Relaxed surfaces of Pd3Se2 (R32)

Miller indices refer to the conventional cell with roughly a = 6.4 Å, c = 7.8 Å. A slab's termination, or an adsorbate's site, needn't be the most stable one. Unless it was free, the lattice is the bulk crystal's, which may come from another functional.

A (10-11) slab (6 Pd and 4 Se atoms), relaxed in RPBE:
10
Lattice="4.6441 0 0 -0.0082 4.6441 0 0 0 21.2589" pbc="T T F"
Se 1.209 1.216 7.14
Pd 2.19 3.552 7.283
Pd 3.517 1.175 8.279
Se 3.527 3.461 9.447
Pd 1.174 2.237 9.528
Pd 2.385 3.45 11.731
Se 1.165 1.095 11.811
Pd 3.451 1.109 12.98
Pd 1.072 2.432 13.976
Se 3.406 3.417 14.119

A (10-11) slab with C added as an adsorbate (1 C, 12 Pd and 8 Se atoms), relaxed in RPBE with the first 10 atoms held:
21
Lattice="4.636 4.6441 0 -4.6523 4.6441 0 0 0 21.2589" pbc="T T F"
Se 1.209 1.216 5.89
Se 1.201 5.86 5.89
Pd -2.454 3.552 6.033
Pd 2.19 3.552 6.033
Pd -1.127 1.175 7.029
Pd -1.135 5.819 7.029
Se -1.117 3.461 8.197
Se -1.126 8.105 8.197
Pd 1.174 2.237 8.278
Pd 1.166 6.881 8.278
Pd -2.29 3.476 10.479
Pd 2.356 3.487 10.543
Se -3.609 5.683 10.499
Se 1.106 5.757 10.566
Pd -1.295 5.819 11.822
Pd 3.367 5.778 11.754
C 2.886 3.026 12.464
Pd 0.981 2.443 12.708
Pd 0.993 7.12 12.736
Se -1.327 3.483 12.915
Se 3.904 4.02 13.649

A (10-11) slab with C added as an adsorbate (1 C, 12 Pd and 8 Se atoms), relaxed in RPBE with the first 10 atoms held:
21
Lattice="4.636 4.6441 0 -4.6523 4.6441 0 0 0 21.2589" pbc="T T F"
Se 1.209 1.216 5.89
Se 1.201 5.86 5.89
Pd -2.454 3.552 6.033
Pd 2.19 3.552 6.033
Pd -1.127 1.175 7.029
Pd -1.135 5.819 7.029
Se -1.117 3.461 8.197
Se -1.126 8.105 8.197
Pd 1.174 2.237 8.278
Pd 1.166 6.881 8.278
Se 1.066 1.188 10.533
Pd 2.344 3.436 10.532
Pd -2.187 3.472 10.491
Se 1.108 5.746 10.586
Pd 3.379 5.728 11.801
Pd -1.219 5.697 11.861
C -1.863 3.864 12.46
Pd 1.072 7.356 12.718
Pd 1.118 2.23 12.836
Se 3.328 3.394 12.993
Se -1.039 2.818 13.806

A (10-11) slab (12 Pd and 8 Se atoms), relaxed in RPBE with the first 10 atoms held:
20
Lattice="4.636 4.6441 0 -4.6523 4.6441 0 0 0 21.2589" pbc="T T F"
Se 1.209 1.216 5.89
Se 1.201 5.86 5.89
Pd -2.454 3.552 6.033
Pd 2.19 3.552 6.033
Pd -1.127 1.175 7.029
Pd -1.135 5.819 7.029
Se -1.117 3.461 8.197
Se -1.126 8.105 8.197
Pd 1.174 2.237 8.278
Pd 1.166 6.881 8.278
Pd -2.259 3.425 10.477
Pd 2.398 3.422 10.481
Se -3.485 5.711 10.548
Se 1.16 5.71 10.548
Pd -1.198 5.722 11.714
Pd 3.444 5.725 11.722
Pd 1.077 2.387 12.712
Pd 1.065 7.033 12.712
Se -1.237 3.382 12.86
Se -1.244 8.03 12.865

A (10-11) slab with CH3 added as an adsorbate (1 C, 3 H, 12 Pd and 8 Se atoms), relaxed in RPBE with the first 10 atoms held:
24
Lattice="4.636 4.6441 0 -4.6523 4.6441 0 0 0 21.2589" pbc="T T F"
Se 1.209 1.216 5.89
Se 1.201 5.86 5.89
Pd -2.454 3.552 6.033
Pd 2.19 3.552 6.033
Pd -1.127 1.175 7.029
Pd -1.135 5.819 7.029
Se -1.117 3.461 8.197
Se -1.126 8.105 8.197
Pd 1.174 2.237 8.278
Pd 1.166 6.881 8.278
Pd 2.368 3.435 10.522
Pd -2.309 3.459 10.484
Se 1.128 1.14 10.564
Se 1.158 5.741 10.557
Pd -1.23 5.732 11.73
Pd 3.448 5.783 11.749
Pd 1.049 6.995 12.752
Se -1.23 8.061 12.847
Pd 1.081 2.481 12.941
Se -1.29 3.43 12.873
C 0.97 2.44 15.033
H 0.083 1.848 15.287
H 1.89 1.954 15.376
H 0.893 3.463 15.418
